Relaxed crystal structures

CaCd2P2 (P-3m1), relaxed in PBE:
{"group": "P-3m1", "cell": {"a": 4.313, "c": 7.06}, "sites": [["Ca", "1a", 0, 0, 0], ["Cd", "2d", "1/3", "2/3", 0.3612], ["P", "2d", "1/3", "2/3", 0.7607]]}

LiCaP (Pnma), relaxed in PBE:
{"group": "Pnma", "cell": {"a": 7.064, "b": 4.188, "c": 7.755}, "sites": [["Ca", "4c", 0.0164, 0.25, 0.6949], ["Li", "4c", 0.1456, 0.25, 0.0665], ["P", "4c", 0.2687, 0.25, 0.3954]]}

Ca3PN (Pnma), relaxed in PBE:
{"group": "Pnma", "cell": {"a": 6.746, "b": 9.435, "c": 6.633}, "sites": [["P", "4c", 0.0412, 0.25, 0.9915], ["N", "4b", 0, 0, 0.5], ["Ca", "4c", 0.4795, 0.25, 0.0692], ["Ca", "8d", 0.2925, 0.0366, 0.7072]]}

Ca4P2O (I4/mmm), relaxed in PBE:
{"group": "I4/mmm", "cell": {"a": 4.505, "c": 15.087}, "sites": [["O", "2a", 0, 0, 0], ["Ca", "4c", 0, 0.5, 0], ["Ca", "4e", 0, 0, 0.174], ["P", "4e", 0, 0, 0.3638]]}

CaCuP (P63/mmc), relaxed in PBE:
{"group": "P6_3/mmc", "cell": {"a": 4.035, "c": 7.936}, "sites": [["Ca", "2a", 0, 0, 0], ["Cu", "2d", "1/3", "2/3", 0.75], ["P", "2c", "1/3", "2/3", 0.25]]}

Ca2PI (R-3m), relaxed in PBE:
{"group": "R-3m", "cell": {"a": 4.307, "c": 22.433}, "sites": [["I", "3a", 0, 0, 0], ["P", "3b", 0, 0, 0.5], ["Ca", "6c", 0, 0, 0.2294]]}
